Relaxed structures from a DFT study of RuHCl3 adsorbed on Al-terminated RuAl(100)

They can include metastable forms and reference structures, such as a clean host or a free molecule. Learned potentials proposed many of the starting structures, and made any amorphous part.

A slab (Al48Cl3HRu37), relaxed in rev-vdW-DF2 with the first 48 atoms held:
89
Lattice="10.7907 0 0 -4.1503 9.9606 0 0 0 25" pbc="T T F"
Al 0 0 6
Al 4.15 0.83 6
Al 8.3 1.66 6
Al 1.66 2.49 6
Al 5.81 3.32 6
Al -0.83 4.15 6
Al 3.32 4.98 6
Al 7.471 5.81 6
Al 0.83 6.64 6
Al 4.98 7.471 6
Al -1.66 8.3 6
Al 2.49 9.131 6
Ru 2.075 0.415 7.496
Ru 6.225 1.245 7.496
Ru -0.415 2.075 7.496
Ru 3.735 2.905 7.496
Ru 7.886 3.735 7.496
Ru 1.245 4.565 7.496
Ru 5.395 5.395 7.496
Ru -1.245 6.225 7.496
Ru 2.905 7.056 7.496
Ru 7.055 7.886 7.496
Ru 0.415 8.716 7.496
Ru 4.565 9.546 7.496
Al 0 0 8.993
Al 4.15 0.83 8.993
Al 8.3 1.66 8.993
Al 1.66 2.49 8.993
Al 5.81 3.32 8.993
Al -0.83 4.15 8.993
Al 3.32 4.98 8.993
Al 7.471 5.81 8.993
Al 0.83 6.64 8.993
Al 4.98 7.471 8.993
Al -1.66 8.3 8.993
Al 2.49 9.131 8.993
Ru 2.075 0.415 10.489
Ru 6.225 1.245 10.489
Ru -0.415 2.075 10.489
Ru 3.735 2.905 10.489
Ru 7.886 3.735 10.489
Ru 1.245 4.565 10.489
Ru 5.395 5.395 10.489
Ru -1.245 6.225 10.489
Ru 2.905 7.056 10.489
Ru 7.055 7.886 10.489
Ru 0.415 8.716 10.489
Ru 4.565 9.546 10.489
Al 0.008 0 11.97
Al 4.147 0.82 11.975
Al 8.302 1.66 11.965
Al 1.662 2.497 11.988
Al 5.815 3.319 11.969
Al -0.82 4.159 11.988
Al 3.309 4.98 11.988
Al 7.472 5.812 11.972
Al 0.829 6.632 11.991
Al 4.974 7.469 11.969
Al -1.661 8.308 11.979
Al 2.489 9.124 11.971
Ru 6.231 1.241 13.525
Ru -0.4 2.092 13.505
Ru 3.726 2.908 13.511
Ru 7.899 3.736 13.513
Ru 1.244 4.571 13.539
Ru 5.385 5.392 13.511
Ru -1.232 6.216 13.546
Ru 2.89 7.031 13.542
Ru 7.05 7.889 13.526
Ru 0.418 8.7 13.526
Ru 4.566 9.546 13.512
Ru 2.071 0.439 13.553
Al -0.009 0.024 14.79
Al 4.152 0.832 14.788
Al 8.325 1.669 14.78
Al 5.808 3.326 14.777
Al 7.47 5.802 14.782
Al 4.961 7.46 14.786
Al -1.656 8.299 14.788
Al 2.493 9.11 14.787
Al -0.825 4.139 14.932
Al 3.324 4.963 14.933
Al 1.655 2.525 14.957
Al 0.83 6.633 14.963
Ru 1.302 4.312 16.707
H 1.626 2.691 16.776
Cl -1.009 3.864 17.203
Cl 3.607 4.787 17.205
Cl 0.818 6.702 17.232

A slab (Al48Cl3HRu37), relaxed in rev-vdW-DF2 with the first 48 atoms held:
89
Lattice="10.7907 0 0 -4.1503 9.9606 0 0 0 25" pbc="T T F"
Al 0 0 6
Al 4.15 0.83 6
Al 8.3 1.66 6
Al 1.66 2.49 6
Al 5.81 3.32 6
Al -0.83 4.15 6
Al 3.32 4.98 6
Al 7.471 5.81 6
Al 0.83 6.64 6
Al 4.98 7.471 6
Al -1.66 8.3 6
Al 2.49 9.131 6
Ru 2.075 0.415 7.496
Ru 6.225 1.245 7.496
Ru -0.415 2.075 7.496
Ru 3.735 2.905 7.496
Ru 7.886 3.735 7.496
Ru 1.245 4.565 7.496
Ru 5.395 5.395 7.496
Ru -1.245 6.225 7.496
Ru 2.905 7.056 7.496
Ru 7.055 7.886 7.496
Ru 0.415 8.716 7.496
Ru 4.565 9.546 7.496
Al 0 0 8.993
Al 4.15 0.83 8.993
Al 8.3 1.66 8.993
Al 1.66 2.49 8.993
Al 5.81 3.32 8.993
Al -0.83 4.15 8.993
Al 3.32 4.98 8.993
Al 7.471 5.81 8.993
Al 0.83 6.64 8.993
Al 4.98 7.471 8.993
Al -1.66 8.3 8.993
Al 2.49 9.131 8.993
Ru 2.075 0.415 10.489
Ru 6.225 1.245 10.489
Ru -0.415 2.075 10.489
Ru 3.735 2.905 10.489
Ru 7.886 3.735 10.489
Ru 1.245 4.565 10.489
Ru 5.395 5.395 10.489
Ru -1.245 6.225 10.489
Ru 2.905 7.056 10.489
Ru 7.055 7.886 10.489
Ru 0.415 8.716 10.489
Ru 4.565 9.546 10.489
Al 0.012 0 11.988
Al 4.14 0.821 11.988
Al 8.296 1.661 11.968
Al 1.659 2.483 11.988
Al 5.809 3.32 11.965
Al -0.827 4.16 11.974
Al 3.313 4.98 11.969
Al 7.472 5.818 11.971
Al 0.831 6.633 11.979
Al 4.987 7.472 11.969
Al -1.659 8.31 11.991
Al 2.488 9.129 11.972
Ru 2.076 0.41 13.54
Ru 6.212 1.244 13.514
Ru -0.406 2.072 13.511
Ru 3.721 2.888 13.505
Ru 7.88 3.739 13.524
Ru 5.395 5.396 13.512
Ru -1.248 6.241 13.526
Ru 2.911 7.052 13.526
Ru 7.071 7.91 13.543
Ru 0.402 8.725 13.547
Ru 4.577 9.549 13.512
Ru 1.25 4.542 13.553
Al 8.303 1.654 14.777
Al 5.786 3.312 14.78
Al -0.832 4.149 14.788
Al 3.329 4.956 14.79
Al 7.468 5.831 14.786
Al 0.826 6.642 14.787
Al 4.999 7.481 14.786
Al 2.491 9.139 14.782
Al -0.003 0.018 14.935
Al 4.146 0.842 14.933
Al 1.665 2.456 14.957
Al -1.66 8.307 14.963
Ru 2.014 0.675 16.71
H 1.691 2.296 16.778
Cl 10.499 0.204 17.208
Cl 4.328 1.125 17.203
Cl -1.653 8.241 17.231
